Relaxed structures: amorphous Zr59Ba28Ge13 oxide

A learned potential made each cell by melting and quenching, and DFT then relaxed it at 0 K.

A cell of the glass, with its volume free (Ba10Ge5O64Zr22), relaxed in r2SCAN+rVV10:
101
Lattice="11.3863 0 0 0 11.3863 0 0 0 11.3863" pbc="T T T"
Zr 8.435 1.871 0.01
Zr 4.837 1.857 0.304
O 11.039 7.713 0.366
O 0.259 10.458 0.499
O 4.629 6.052 0.683
Zr 1.449 8.859 0.737
O 3.262 2.948 0.925
Zr 2.919 5.117 0.854
O 9.439 0.591 1.081
O 6.838 2.508 1.24
Zr 10.47 4.386 1.347
O 0.317 2.844 1.488
Zr 4.527 8.067 1.464
O 3.136 9.741 1.456
O 8.981 5.996 1.686
O 6.558 7.726 1.732
O 4.846 0.661 2.026
O 0.288 5.772 2.226
O 9.467 9.329 2.168
O 2.935 7.155 2.337
Zr 10.943 10.817 2.311
Ba 7.256 10.822 2.359
O 1.49 0.538 2.469
Zr 10.347 7.494 2.509
O 0.604 9.053 2.639
O 9.116 3.329 2.769
Ge 7.341 3.024 2.888
O 2.568 4.557 2.918
Zr 1.704 2.639 2.991
Zr 7.35 6.415 3.003
Zr 3.327 11.144 2.971
O 6.478 4.515 3.167
O 4.945 9.425 3.15
Zr 1.712 6.378 3.813
O 7.348 1.581 3.877
O 9.928 0.12 3.974
O 8.839 7.155 3.99
O 3.214 1.845 4.1
O 0.145 2.651 4.275
O 11.352 7.22 4.327
Zr 9.592 1.974 4.538
O 6.007 7.062 4.484
Ge 5.895 8.829 4.524
O 7.334 9.784 4.648
O 2.982 10.594 4.914
Ba 4.305 4.437 5.113
O 2.921 7.247 5.309
O 8.159 3.49 5.425
O 1.437 5.066 5.409
Ba 9.799 9.239 5.532
Ba 10.118 5.236 5.682
Ba 5.295 0.668 5.893
O 5.094 9.25 6.013
Zr 3.055 9.108 6.262
Ba 1.615 1.57 6.42
O 9.973 1.795 6.43
O 1.162 8.377 6.772
Zr 1.699 6.287 7.049
O 8.951 7.138 6.968
O 11.337 10.819 7.011
Ge 7.537 3.411 7.066
O 6.065 4.355 7.144
O 3.825 2.694 7.297
Ba 6.233 7.203 7.315
O 6.989 1.778 7.605
O 3.451 5.592 7.573
O 2.65 10.574 7.817
O 8.753 4.213 8.022
Zr 10.175 0.726 8.149
O 0.144 5.292 8.116
O 3.973 8.37 8.223
O 8.451 10.92 8.352
O 5.561 10.953 8.393
Zr 0.807 9.604 8.47
O 0.141 2.328 8.703
Zr 4.471 3.999 8.679
Ge 9.167 7.243 8.673
Ge 7.015 0.429 8.819
O 1.724 7.235 8.925
O 10.641 8.23 9.008
Zr 10.304 3.842 9.297
O 5.355 5.911 9.277
O 9.123 1.937 9.524
O 7.75 7.857 9.464
Zr 3.93 10.136 9.469
O 11.1 10.98 9.521
Zr 3.66 6.882 9.709
O 9.63 5.946 9.795
O 5.491 3.087 10.185
O 3.101 4.79 10.15
Zr 0.3 6.528 10.15
O 2.037 9.606 10.185
O 3.869 0.51 10.579
O 6.969 0.595 10.603
O 4.517 8.55 10.822
Ba 9.239 9.642 10.834
Ba 1.306 1.261 10.906
O 0.197 4.646 10.907
Ba 7.124 5.614 10.982
O 9.172 3.757 11.238
O 2.107 6.898 11.33

A cell of the glass, with its volume free (Ba11Ge5O65Zr22), relaxed in r2SCAN+rVV10:
103
Lattice="11.6707 0 0 0 11.6707 0 0 0 11.6707" pbc="T T T"
O 1.976 0.602 0.071
O 2.337 7.085 0.11
O 4.855 5.374 0.179
Zr 4.291 3.347 0.461
Zr 11.474 11.487 0.588
O 9.521 0.254 0.771
O 1.328 9.858 0.802
Ge 7.626 3.925 1.035
O 2.388 3.819 1.072
O 8.992 2.892 1.204
O 0.058 1.835 1.342
Zr 4.015 6.991 1.263
O 7.956 5.617 1.419
Zr 3.195 10.868 1.406
O 6.931 10.004 1.537
O 3.815 1.675 1.621
O 6.078 3.388 1.632
O 4.141 8.965 1.551
Ba 0.492 5.489 1.862
Ba 6.359 0.862 2.023
O 6.03 7.221 2.03
Ba 9.292 9.321 2.065
Zr 1.908 2.147 2.161
Zr 9.9 1.619 2.578
O 10.946 11.317 2.707
O 1.902 0.138 2.932
O 4.522 10.946 2.894
O 3.18 6.451 3.035
Zr 5.812 9.32 3.132
Zr 7.53 6.433 3.312
O 9.635 6.929 3.344
O 10.865 3.166 3.541
O 8.37 1.266 3.746
O 1.875 3.162 3.94
O 8.089 4.561 3.965
O 7.458 8.327 4.012
O 1.794 9.173 3.962
O 0.735 6.434 4.211
Zr 0.548 10.778 4.187
O 5.302 1.675 4.373
O 6.628 10.785 4.387
Zr 2.455 7.445 4.618
O 10.667 9.424 4.648
O 5.968 6.017 4.706
O 4.544 8.584 4.683
Zr 10.797 7.444 4.846
Ba 4.333 3.871 4.979
O 0.049 0.939 5.196
Zr 0.267 3.074 5.189
Ba 3.873 11.364 5.223
Zr 6.858 0.976 5.363
Ge 8.09 4.087 5.604
Ge 5.306 7.306 5.68
O 6.895 2.936 6.146
O 9.634 3.293 6.057
Ba 8.332 9.739 6.138
O 3.69 6.775 6.247
O 1.546 10.603 6.275
O 9.8 7.009 6.525
O 1.841 2.301 6.635
O 0.805 7.702 6.584
O 8.71 0.588 6.68
O 0.414 4.63 6.653
O 5.786 0.233 6.871
O 7.781 5.226 6.881
O 6.425 7.855 6.911
Zr 0.674 0.607 7.175
Ge 9.351 2.059 7.336
O 11.051 2.03 7.819
O 3.762 4.28 7.808
Zr 11.429 6.292 7.859
Zr 0.962 9.314 7.866
Zr 1.916 3.836 8.047
Zr 8.001 6.862 7.965
O 11.229 10.708 7.983
Ba 6.275 3.652 8.705
O 8.761 8.61 8.705
O 2.028 0.364 8.783
O 8.577 2.399 8.858
O 1.311 5.612 8.919
O 9.747 6.07 9.135
Ba 3.803 6.756 9.061
O 11.547 8.029 9.106
Ba 4.697 0.229 9.183
O 6.691 6.233 9.346
O 2.232 9.015 9.409
Ba 9.079 11.32 9.59
O 1.472 2.923 9.843
O 6.719 10.506 9.992
Ge 1.407 1.217 10.2
O 11.365 0.834 10.42
Zr 9.786 7.91 10.372
O 4.682 2.516 10.454
Ba 10.283 3.392 10.494
O 7.486 4.323 10.989
O 5.202 7.755 11.055
Zr 1.039 8.411 11.074
O 10.689 9.662 11.135
Zr 6.733 6.342 11.392
O 8.027 7.947 11.441
Zr 5.997 9.565 11.487
O 4.585 11.016 11.621
O 11.189 7.095 11.663

A cell of the glass, with its volume free (Ba10Ge5O64Zr22), relaxed in r2SCAN+rVV10:
101
Lattice="11.5341 0 0 0 11.5341 0 0 0 11.5341" pbc="T T T"
Zr 5.89 7.954 0.197
O 9.757 7.556 0.299
Zr 8.842 9.393 0.289
O 2.767 9.933 0.374
Zr 6.392 0.526 0.535
Ba 1.026 7.658 0.584
O 9.696 5.195 0.691
O 5.65 9.95 0.846
Ba 2.759 2.826 0.936
Ba 0.246 11.397 0.897
Ba 9.241 2.822 1.108
O 4.442 0.659 1.241
O 4.306 7.172 1.198
O 4.648 4.43 1.499
Ge 4 10.465 1.464
O 7.528 7.946 1.565
O 2.036 5.321 1.788
O 9.355 10.164 2.033
Zr 9.074 6.575 2.086
Ge 3.76 5.767 2.174
O 7.279 0.942 2.359
O 0.855 9.444 2.405
O 1.747 1.082 2.484
O 8.079 4.879 2.786
O 11.216 3.664 2.968
O 10.916 6.86 2.983
O 3.945 9.915 3.119
O 10.061 1.217 3.181
Ba 5.808 3.221 3.445
Zr 0.711 5.306 3.449
Zr 8.562 11.356 3.42
O 2.114 7.09 3.532
O 4.377 5.849 3.848
Zr 2.095 9.138 3.812
Ge 2.035 1.087 4.148
Ba 6.111 7.831 4.224
O 8.683 6.901 4.306
O 7.066 10.297 4.5
Zr 10.39 2.684 4.571
O 2.112 4.392 4.583
Ge 8.394 5.002 4.576
O 8.305 3.001 4.667
O 3.463 1.946 4.765
O 2.111 11.049 4.924
O 10.091 4.809 5.103
Zr 10.616 7.665 5.055
O 9.719 9.466 5.106
O 0.809 1.973 5.163
O 6.77 5.212 5.273
O 8.879 0.425 5.429
Zr 2.918 6.226 5.366
O 3.503 8.196 5.449
O 0.824 8.909 5.449
O 0.728 6.249 5.505
Ba 4.77 11.321 5.7
O 5.963 2.422 6.083
Zr 2.434 3.126 6.267
Zr 8.132 10.048 6.26
Ba 11.367 11.365 6.44
Zr 7.829 1.854 6.514
O 3.873 4.596 6.577
O 10.025 2.303 6.751
Zr 5.985 4.367 6.986
O 6.912 8.644 6.974
O 10.571 7.487 7.062
Zr 2.232 8.826 7.058
O 7.031 0.002 7.287
O 7.898 3.785 7.371
O 0.959 4.027 7.47
O 2.336 6.81 7.513
O 3.626 10.022 7.523
Zr 0.34 6.017 7.705
O 2.463 1.779 7.768
O 5.981 6.113 7.987
O 9.274 10.276 8.072
O 0.768 9.737 8.185
Zr 9.689 3.335 8.467
O 10.312 5.188 8.836
Zr 6.829 7.717 8.774
O 8.043 1.782 8.939
Zr 10.645 8.78 8.914
O 5.585 3.516 8.982
O 8.895 7.546 9.084
Zr 1.317 2.583 9.321
Zr 7.708 11.21 9.318
O 0.333 7.219 9.428
Ba 3.9 5.655 9.545
O 10.862 2.364 9.713
Ba 3.487 11.164 9.689
Ge 6.956 2.96 9.865
O 5.093 8.049 9.89
O 5.959 0.27 10.05
O 8.341 4.054 10.092
O 2.099 4.071 10.248
O 7.379 9.329 10.278
Zr 9.101 6 10.439
O 1.781 1.238 10.665
O 7.118 6.545 10.726
O 10.519 9.724 10.708
O 8.316 11.51 11.311
O 6.668 2.481 11.531

A cell of the glass, with its volume free (Ba11Ge4O63Zr22), relaxed in r2SCAN+rVV10:
100
Lattice="11.5356 0 0 0 11.5356 0 0 0 11.5356" pbc="T T T"
O 0.433 10.882 0.092
O 1.382 2.436 0.259
O 0.355 8.17 0.443
O 8.932 5.993 0.487
Ge 3.612 6.828 0.51
O 3.44 3.905 0.79
Zr 10.422 9.608 0.798
Ba 6.237 8.643 0.855
O 2.037 6.224 0.963
Zr 0.526 0.912 1.317
O 2.527 0.176 1.427
Ba 7.422 0.905 1.381
Zr 3.613 1.904 1.444
O 8.693 8.748 1.431
Zr 9.607 4.179 1.55
Zr 1.418 4.251 1.556
O 10.08 0.013 1.679
O 4.758 6.62 1.803
O 10.94 6.219 1.919
O 2.433 8.912 1.881
O 11.257 3.103 2.245
Ba 6.099 4.39 2.339
Zr 1.041 7.579 2.415
O 8.363 2.932 2.479
O 5.073 1.908 2.727
O 10.916 8.958 2.718
O 5.765 10.204 2.743
Zr 9.237 7.261 2.762
O 2.21 2.688 2.889
O 8.504 5.423 2.992
O 0.645 0.279 3.278
O 1.565 5.574 3.416
O 8.217 0.058 3.825
Ba 3.123 10.373 3.879
Zr 10.217 11.241 3.853
O 7.614 8.188 4.008
O 1.47 8.174 4.34
Zr 6.908 10.179 4.288
Zr 0.994 1.975 4.459
Ba 4.375 6.709 4.478
O 9.942 7.176 4.674
Ba 9.084 3.456 4.814
O 10.618 1.301 5.066
O 5.904 4.543 5.095
O 0.332 3.764 5.213
Ge 1.326 5.208 5.166
O 10.209 9.899 5.266
Ba 4.797 2.03 5.367
O 5.38 10.883 5.384
O 2.311 1.121 5.573
Zr 11.465 8.344 5.579
O 2.899 5.189 5.88
Zr 8.316 7.644 5.924
O 3.824 8.663 6.017
O 0.402 6.289 6.285
O 6.431 6.961 6.437
O 7.358 9.422 6.443
O 7.08 2.643 6.582
O 8.672 5.554 6.595
Zr 6.659 4.996 6.842
Zr 5.306 9.439 6.959
O 0.926 9.075 7.13
O 9.905 7.914 7.327
Ba 10.043 1.347 7.805
Zr 10.439 5.782 7.839
Ba 2.578 6.914 7.979
Ba 2.196 11.355 8.042
O 4.909 11.022 8.11
Ge 6.896 2.373 8.313
O 11.082 3.978 8.343
O 5.242 5.272 8.394
O 4.987 8.18 8.624
O 10.283 10.608 8.628
O 7.628 3.949 8.681
O 5.182 2.375 8.81
Zr 11.312 8.979 8.861
O 7.506 0.923 9.019
O 0.623 1.516 9.139
Ba 7.99 9.609 9.137
O 0.222 6.808 9.2
O 2.627 3.89 9.4
Ge 5.398 6.71 9.443
O 9.419 5.982 9.521
O 1.552 9.375 9.688
Zr 0.82 3.294 9.833
Zr 5.247 0.337 9.929
O 6.922 6.944 10.205
Zr 4.423 3.762 10.343
Zr 7.939 4.958 10.507
O 4.066 6 10.487
O 9.962 8.604 10.513
O 3.466 11.187 10.458
O 6.48 10.772 10.946
Zr 10.776 6.597 11.108
O 6.122 4.423 11.198
O 4.845 1.895 11.322
O 3.781 8.395 11.282
O 8.884 3.407 11.374
O 0.045 4.648 11.415
Zr 2.33 9.893 11.501

A cell of the glass, with its volume free (Ba10Ge5O64Zr22), relaxed in r2SCAN+rVV10:
101
Lattice="11.5362 0 0 0 11.5362 0 0 0 11.5362" pbc="T T T"
O 5.372 7.168 0.059
Ba 7.405 0.573 0.3
O 11.271 10.941 0.371
O 10.13 3.21 0.499
Ge 3.688 4.225 0.465
Zr 6.951 8.208 0.466
O 10.332 7.178 0.569
Ge 4.108 10.325 0.847
O 4.403 0.522 0.902
Zr 11.441 1.495 0.864
O 5.438 4.035 0.861
O 2.659 2.841 0.981
O 3.043 5.604 1.315
O 8.3 9.801 1.506
O 2.815 9.354 1.576
O 5.539 9.591 1.586
O 9.658 0.806 1.655
O 1.547 0.552 1.829
O 7.986 5.144 2.055
Zr 9.552 3.833 2.345
O 0.054 9.173 2.284
Zr 10.047 10.504 2.272
Zr 10.989 7.182 2.422
Zr 3.338 1.434 2.501
O 10.968 5.195 2.545
O 7.747 2.592 2.596
O 7.038 7.792 2.628
O 11.329 2.55 2.721
Ba 4.321 7.315 2.733
Zr 6.159 3.89 2.803
O 6.488 0.242 3.082
O 4.407 3.007 3.136
Zr 1.683 10.275 3.107
O 1.348 7.029 3.208
Zr 6.951 9.845 3.218
Ba 1.799 4.437 3.34
O 3.415 11.243 3.567
Zr 7.943 6.329 3.83
O 11.394 11.229 3.817
O 5.996 5.548 3.93
O 9.718 7.483 3.933
O 8.738 10.677 4.023
Zr 7.731 1.322 4.225
O 2.18 1.966 4.232
O 8.951 4.473 4.392
Zr 0.233 1.669 4.528
O 2.178 9.085 4.775
Ge 1.707 7.374 4.907
O 6.005 9.318 4.925
O 9.64 1.635 4.968
O 6.368 2.778 4.963
O 3.042 6.274 5.15
O 0.167 3.483 5.514
O 7.907 6.94 5.751
Zr 9.884 10.988 5.875
O 10.881 9.329 6.021
O 7.419 0.383 6.052
Ba 3.703 1.081 6.1
Zr 9.811 3.882 6.126
O 0.587 7.076 6.209
O 0.348 0.426 6.289
Ba 5.257 6.869 6.315
Zr 9.773 7.58 6.34
Ge 6.348 3.273 6.685
Zr 6.52 10.203 6.656
O 8.493 9.55 6.826
O 10.147 5.619 6.868
O 8.087 3.157 7.085
O 5.615 4.678 7.318
Ba 1.526 9.345 7.448
O 4.557 10.455 7.498
Ba 1.319 4.803 7.646
O 9.712 0.491 7.659
O 5.836 1.913 7.704
O 1.992 2.021 7.909
O 6.404 8.519 8.024
O 10.697 3.084 8.073
Zr 0.167 1.287 8.191
Zr 7.924 1.286 8.182
O 9.678 7.837 8.402
O 7.092 11.058 8.61
O 3.608 7.906 8.743
Zr 8.166 9.173 9.054
Zr 4.872 9.333 9.166
O 0.653 11.061 9.19
O 8.446 2.177 9.874
O 11.497 5.275 9.879
Zr 10.14 3.583 10.033
O 8.891 5.105 10.042
Ba 6.31 5.167 10.006
O 9.479 10.332 10.026
O 0.221 8.494 10.093
Ba 3.047 1.558 10.195
Zr 10.124 6.763 10.166
O 3.632 4.281 10.26
Ge 11.196 10.142 10.348
O 0.198 1.953 10.379
O 8.138 7.604 10.471
O 6.531 9.604 10.563
O 3.71 10.126 10.675
Ba 2.406 7.324 10.984

A cell of the glass, with its volume free (Ba10Ge5O62Zr21), relaxed in r2SCAN+rVV10:
98
Lattice="11.3395 0 0 0 11.3395 0 0 0 11.3395" pbc="T T T"
Zr 2.117 1.658 0.588
O 8.834 2.543 0.58
O 3.952 5.669 0.823
O 8.469 8.77 0.843
Zr 7.163 1.186 1.039
O 6.655 3.971 0.995
O 5.134 1.392 1.142
Zr 4.516 3.69 1.073
Ge 2.57 6.842 1.176
Ba 5.984 7.442 1.186
O 3.116 8.593 1.241
Zr 4.284 10.727 1.158
O 0.863 6.097 1.262
O 0.106 2.074 1.415
O 9.372 0.345 1.708
O 2.399 0.202 1.937
O 2.777 3.043 1.987
Ba 9.721 6.709 2.074
O 6.763 10.844 2.117
Zr 9.758 2.409 2.479
Zr 8.817 9.965 2.651
O 9.423 4.297 2.937
O 7.696 2.055 2.98
O 10.474 9.04 2.954
O 5.142 3.659 3.094
Zr 7.055 4.112 3.053
O 2.68 6.587 3.084
Ba 1.104 4.37 3.167
O 7.152 6.106 3.25
O 4.395 10.409 3.206
O 7.344 8.616 3.537
Ba 1.696 9.415 3.499
Ba 3.816 1.528 3.899
Zr 6.141 10.254 4.153
O 8.288 10.946 4.443
O 9.98 2.032 4.491
O 4.598 8.097 4.727
Zr 6.489 7.17 4.883
O 6.014 0.732 5.012
O 7.469 3.689 5.069
Zr 3.24 6.554 5.067
Zr 7.831 1.536 5.235
O 5.138 5.57 5.226
O 1.617 2.15 5.256
O 1.386 7.45 5.489
O 2.231 4.795 5.581
O 0.23 10.707 5.557
Zr 11.077 1.366 6.003
O 6.379 9.166 5.999
O 3.011 10.216 6.107
O 4.243 2.911 6.235
Ge 2.49 3.249 6.329
Zr 5.909 4.047 6.416
Ba 9.654 4.959 6.351
O 7.492 6.502 6.472
O 10.242 7.406 6.652
Ba 8.949 9.562 6.701
O 9.186 0.962 6.804
Ge 1.449 10.472 6.826
Zr 4.505 8.907 6.931
O 6.941 2.338 7.096
O 11.143 3.023 7.138
O 3.491 7.231 7.053
Ge 0.584 7.444 7.073
O 1.086 0.618 7.716
O 0.962 9.079 7.816
O 2.393 3.122 8.062
O 5.735 5.02 8.111
O 7.071 11.094 8.257
O 0.777 6.26 8.364
O 5.734 7.956 8.474
O 4.48 10.194 8.51
Zr 7.165 6.418 8.609
Zr 7.992 1.471 8.673
O 8.54 4.917 8.713
Ba 4.447 1.481 8.877
Zr 0.567 2.52 8.945
Ba 3.355 5.454 9.125
O 8.146 8.54 9.342
O 9.854 2.062 9.431
Zr 6.254 9.688 9.414
O 6.935 2.692 9.852
O 0.857 4.042 10.13
Ba 1.579 9.55 10.343
O 0.751 1.088 10.435
Zr 0.229 5.938 10.502
O 10.292 10.351 10.465
O 7.001 6.014 10.582
O 10.626 7.75 10.612
Ge 9.317 8.892 10.645
O 7.983 0.359 10.675
Zr 8.113 4.255 10.674
O 2.097 6.981 10.702
O 3.51 2.936 10.828
O 3.269 0.152 10.912
Zr 10.12 0.933 11.152
O 5.52 9.682 11.242
O 9.812 5.168 11.284
